Relaxed surfaces of Ca2Pd12Ge7 (P-6)

Miller indices refer to the conventional cell with roughly a = 10.1 Å, c = 3.9 Å. A slab's termination, or an adsorbate's site, needn't be the most stable one. Unless it was free, the lattice is the bulk crystal's, which may come from another functional.

A (0001) slab (6 Ca, 21 Ge and 36 Pd atoms), relaxed in r2SCAN with the first 32 atoms held:
63
Lattice="10.1995 0 0 -5.0998 8.8331 0 0 0 24.65" pbc="T T F"
Ca 0 0 6.247
Ge 1.494 3.952 6.153
Ge -2.424 5.564 6.153
Ge 0.93 8.151 6.153
Pd 7.058 1.543 6.322
Pd 2.907 1.949 6.322
Pd 5.335 5.341 6.322
Ge 5.1 2.944 6.376
Pd -0.96 3.627 6.447
Pd 2.439 6.188 6.447
Pd -1.479 7.851 6.447
Ge 2.454 0.373 8.162
Pd 4.939 0.965 8.193
Ge 8.65 1.938 8.162
Pd 0.912 2.428 8.167
Pd 6.895 3.795 8.193
Pd 3.466 4.074 8.193
Ca 0 5.889 8.161
Ge 4.196 6.522 8.162
Pd -3.453 6.83 8.167
Pd 2.542 8.409 8.167
Ca 0 0 10.112
Pd 7.089 1.572 10.112
Pd 2.917 1.908 10.112
Ge 5.1 2.944 10.112
Pd -0.927 3.489 10.112
Ge 1.561 4.012 10.112
Pd 5.294 5.353 10.112
Ge -2.405 5.475 10.112
Pd 2.542 6.285 10.112
Pd -1.615 7.892 10.112
Ge 0.845 8.178 10.112
Ge 2.442 0.336 12.037
Ge 8.687 1.947 12.037
Pd 0.906 2.464 12.047
Ge 4.17 6.55 12.037
Pd -3.419 6.817 12.047
Pd 2.513 8.386 12.047
Pd 4.937 0.877 12.06
Pd 6.971 3.837 12.06
Pd 3.391 4.119 12.06
Ca 0 5.889 12.054
Pd 7.163 1.559 13.918
Pd 2.869 1.85 13.918
Ge 5.1 2.944 13.865
Pd 5.267 5.424 13.918
Ca 0 0 14.044
Ge 1.528 3.956 14.043
Ge -2.438 5.531 14.043
Ge 0.909 8.179 14.043
Pd -0.935 3.537 14.065
Pd 2.504 6.255 14.065
Pd -1.569 7.874 14.065
Pd 4.945 1.023 15.607
Pd 6.841 3.771 15.607
Pd 3.514 4.039 15.607
Pd 0.86 2.256 15.821
Pd -3.576 6.96 15.821
Pd 2.716 8.449 15.821
Ca 0 5.889 15.891
Ge 2.565 0.424 16.001
Ge 8.549 2.01 16.001
Ge 4.184 6.399 16.001

A (0001) slab (6 Ca, 21 Ge and 36 Pd atoms), relaxed in r2SCAN with the first 31 atoms held:
63
Lattice="10.1995 0 0 -5.0998 8.8331 0 0 0 24.65" pbc="T T F"
Ge 2.559 0.419 6.154
Ge 8.557 2.006 6.154
Ge 4.184 6.408 6.154
Pd 0.859 2.262 6.338
Ca 0 5.889 6.27
Pd -3.57 6.958 6.338
Pd 2.712 8.446 6.338
Pd 4.94 0.999 6.541
Pd 6.865 3.779 6.541
Pd 3.495 4.056 6.541
Ca 0 0 8.107
Pd -0.934 3.529 8.109
Ge 1.528 3.962 8.124
Ge -2.433 5.529 8.124
Pd 2.511 6.259 8.109
Pd -1.576 7.878 8.109
Ge 0.905 8.175 8.124
Pd 7.15 1.559 8.223
Pd 2.875 1.862 8.223
Pd 5.275 5.412 8.223
Ge 5.1 2.944 8.262
Ge 2.429 0.371 10.112
Pd 4.921 0.89 10.112
Ge 8.664 1.919 10.112
Pd 0.918 2.45 10.112
Pd 6.968 3.817 10.112
Pd 3.41 4.126 10.112
Ca 0 5.889 10.112
Ge 4.206 6.544 10.112
Pd -3.437 6.813 10.112
Pd 2.519 8.403 10.112
Pd 7.1 1.568 12.041
Pd 2.908 1.9 12.041
Ge 5.1 2.944 11.984
Pd -0.933 3.493 12.036
Pd 5.291 5.365 12.041
Pd 2.541 6.279 12.036
Pd -1.608 7.894 12.036
Ca 0 0 12.052
Ge 1.549 4.004 12.071
Ge -2.407 5.49 12.071
Ge 0.858 8.172 12.071
Ge 2.458 0.373 13.995
Pd 4.94 0.985 13.957
Ge 8.647 1.942 13.995
Pd 0.908 2.424 13.998
Pd 6.876 3.785 13.957
Pd 3.483 4.063 13.957
Ca 0 5.889 14.007
Ge 4.194 6.517 13.995
Pd -3.455 6.835 13.998
Pd 2.547 8.408 13.998
Pd -0.967 3.63 15.711
Pd 2.44 6.181 15.711
Pd -1.473 7.856 15.711
Pd 7.059 1.544 15.839
Pd 2.908 1.948 15.839
Ge 5.1 2.944 15.782
Pd 5.333 5.341 15.839
Ca 0 0 15.913
Ge 1.491 3.947 16.012
Ge -2.427 5.568 16.012
Ge 0.936 8.151 16.012

A (0001) slab with S added as an adsorbate (6 Ca, 21 Ge, 36 Pd and 1 S atoms), relaxed in r2SCAN with the first 31 atoms held:
64
Lattice="10.1995 0 0 -5.0998 8.8331 0 0 0 24.65" pbc="T T F"
Ge 2.559 0.419 6.154
Ge 8.557 2.006 6.154
Ge 4.184 6.408 6.154
Pd 0.859 2.262 6.338
Ca 0 5.889 6.27
Pd -3.57 6.958 6.338
Pd 2.712 8.446 6.338
Pd 4.94 0.999 6.541
Pd 6.865 3.779 6.541
Pd 3.495 4.056 6.541
Ca 0 0 8.107
Pd -0.934 3.529 8.109
Ge 1.528 3.962 8.124
Ge -2.433 5.529 8.124
Pd 2.511 6.259 8.109
Pd -1.576 7.878 8.109
Ge 0.905 8.175 8.124
Pd 7.15 1.559 8.223
Pd 2.875 1.862 8.223
Pd 5.275 5.412 8.223
Ge 5.1 2.944 8.262
Ge 2.429 0.371 10.112
Pd 4.921 0.89 10.112
Ge 8.664 1.919 10.112
Pd 0.918 2.45 10.112
Pd 6.968 3.817 10.112
Pd 3.41 4.126 10.112
Ca 0 5.889 10.112
Ge 4.206 6.544 10.112
Pd -3.437 6.813 10.112
Pd 2.519 8.403 10.112
Pd 7.118 1.528 12.046
Pd 2.892 1.91 12.021
Ge 5.115 2.958 11.971
Pd -0.941 3.502 12.012
Pd 5.314 5.407 12.043
Pd -1.598 7.905 12.048
Ca 0.002 0.002 12.081
Ge 1.553 4.012 12.055
Ge -2.398 5.508 12.105
Pd 2.567 6.264 12.058
Ge 0.864 8.148 12.113
Pd 4.912 1.073 13.904
Pd 6.821 3.733 13.88
Pd 3.59 4.022 13.903
Ge 2.458 0.426 13.987
Ge 8.638 1.906 13.998
Pd 0.893 2.498 13.989
Ca 0.024 5.811 14.047
Pd -3.427 6.879 14.025
Pd 2.548 8.328 14.03
Ge 4.239 6.504 14.061
Ge 5.13 2.953 15.721
Pd -1.183 3.63 15.718
Pd 2.447 6 15.719
Pd -1.372 7.923 15.674
Pd 7.007 1.455 15.812
Pd 2.938 1.979 15.842
Pd 5.426 5.333 15.85
Ca 0.089 0.244 16.129
Ge -2.359 5.718 16.061
Ge 1.027 7.999 16.051
Ge 1.19 3.914 16.261
S 1.396 2.138 17.68

A (0001) slab (6 Ca, 21 Ge and 36 Pd atoms), relaxed in r2SCAN with the first 31 atoms held:
63
Lattice="10.1995 0 0 -5.0998 8.8331 0 0 0 24.65" pbc="T T F"
Ge 2.559 0.419 6.154
Ge 8.557 2.006 6.154
Ge 4.184 6.408 6.154
Pd 0.859 2.262 6.338
Ca 0 5.889 6.27
Pd -3.57 6.958 6.338
Pd 2.712 8.446 6.338
Pd 4.94 0.999 6.541
Pd 6.865 3.779 6.541
Pd 3.495 4.056 6.541
Ca 0 0 8.107
Pd -0.934 3.529 8.109
Ge 1.528 3.962 8.124
Ge -2.433 5.529 8.124
Pd 2.511 6.259 8.109
Pd -1.576 7.878 8.109
Ge 0.905 8.175 8.124
Pd 7.15 1.559 8.223
Pd 2.875 1.862 8.223
Pd 5.275 5.412 8.223
Ge 5.1 2.944 8.262
Ge 2.429 0.371 10.112
Pd 4.921 0.89 10.112
Ge 8.664 1.919 10.112
Pd 0.918 2.45 10.112
Pd 6.968 3.817 10.112
Pd 3.41 4.126 10.112
Ca 0 5.889 10.112
Ge 4.206 6.544 10.112
Pd -3.437 6.813 10.112
Pd 2.519 8.403 10.112
Pd 7.105 1.553 12.039
Pd 2.893 1.903 12.038
Ge 5.1 2.943 11.994
Pd -0.941 3.491 12.042
Pd 5.303 5.374 12.038
Pd 2.547 6.271 12.04
Pd -1.604 7.901 12.04
Ca 0 0 12.06
Ge 1.543 4.005 12.08
Ge -2.402 5.494 12.08
Ge 0.86 8.166 12.08
Pd 4.932 1.022 13.932
Pd 6.851 3.759 13.934
Pd 3.518 4.051 13.931
Ge 2.458 0.406 14.005
Ge 8.619 1.923 14.006
Pd 0.882 2.441 14.008
Ca 0.003 5.888 14.017
Ge 4.224 6.501 14.005
Pd -3.425 6.848 14.007
Pd 2.544 8.373 14.007
Pd -1.03 3.635 15.712
Pd 2.471 6.12 15.714
Pd -1.435 7.907 15.711
Pd 7.021 1.485 15.836
Pd 2.882 2.009 15.836
Ge 5.103 2.943 15.756
Pd 5.399 5.334 15.837
Ca 0.001 0 15.922
Ge 1.391 3.96 16.071
Ge -2.364 5.647 16.069
Ge 0.974 8.052 16.071
